Relaxed surfaces of K4Bi2Si2C2O13 (R-3m)

Miller indices refer to the conventional cell with roughly a = 5.5 Å, c = 40.5 Å. A slab's termination, or an adsorbate's site, needn't be the most stable one. Unless it was free, the lattice is the bulk crystal's, which may come from another functional.

A (0001) slab (2 Bi, 2 C, 4 K, 13 O and 2 Si atoms), relaxed in r2SCAN+rVV10 with the first 11 atoms held:
23
Lattice="5.5797 0 0 -2.7898 4.8322 0 0 0 27.218" pbc="T T F"
O 1.351 0.78 11.585
O 4.229 0.78 11.585
O 2.79 3.272 11.585
Si 0 0 11.977
K 0 3.221 12.729
O 0 0 13.609
K 2.79 1.611 14.489
Si 0 0 15.241
O 0 1.56 15.633
O -1.439 4.052 15.633
O 1.439 4.052 15.633
K 0 0 8.137
O -1.116 2.577 8.58
O 1.116 2.577 8.58
C 0 3.221 8.596
O 0 4.51 8.58
Bi 2.79 1.611 10.18
Bi 0 3.221 17.038
O 2.79 0.322 18.638
C 2.79 1.611 18.622
O 1.674 2.255 18.638
O 3.906 2.255 18.638
K 0 0 19.081

A (0001) slab (4 Bi, 4 C, 8 K, 26 O and 4 Si atoms), relaxed in r2SCAN+rVV10 with the first 26 atoms held:
46
Lattice="5.5797 0 0 -2.7898 4.8322 0 0 0 40.3309" pbc="T T F"
K 0 3.221 12.729
O 0 0 13.609
K 2.79 1.611 14.489
Si 0 0 15.241
O 0 1.56 15.633
O -1.439 4.052 15.633
O 1.439 4.052 15.633
Bi 0 3.221 17.03
O 2.79 0.32 18.684
C 2.79 1.611 18.673
O 1.672 2.256 18.684
O 3.908 2.256 18.684
K 0 0 19.438
K 0 3.221 20.893
O 1.672 0.965 21.646
O 3.908 0.965 21.646
O 2.79 2.902 21.646
C 2.79 1.611 21.658
Bi 0 0 23.301
O 0 1.661 24.698
O -1.351 4.001 24.698
O 1.351 4.001 24.698
Si 0 3.221 25.09
K 2.79 1.611 25.841
O 0 3.221 26.722
K 0 0 27.602
K 0 0 8.14
O -1.116 2.577 8.576
O 1.116 2.577 8.576
C 0 3.221 8.592
O 0 4.51 8.576
Bi 2.79 1.611 10.175
O 1.347 0.778 11.575
O 4.232 0.778 11.575
O 2.79 3.276 11.575
Si 0 0 11.978
Si 0 3.221 28.353
O -1.347 2.443 28.756
O 1.347 2.443 28.756
O 0 4.777 28.756
Bi 2.79 1.611 30.156
C 0 0 31.739
O 1.116 0.644 31.755
O 4.464 0.644 31.755
O 2.79 3.544 31.755
K 0 3.221 32.191
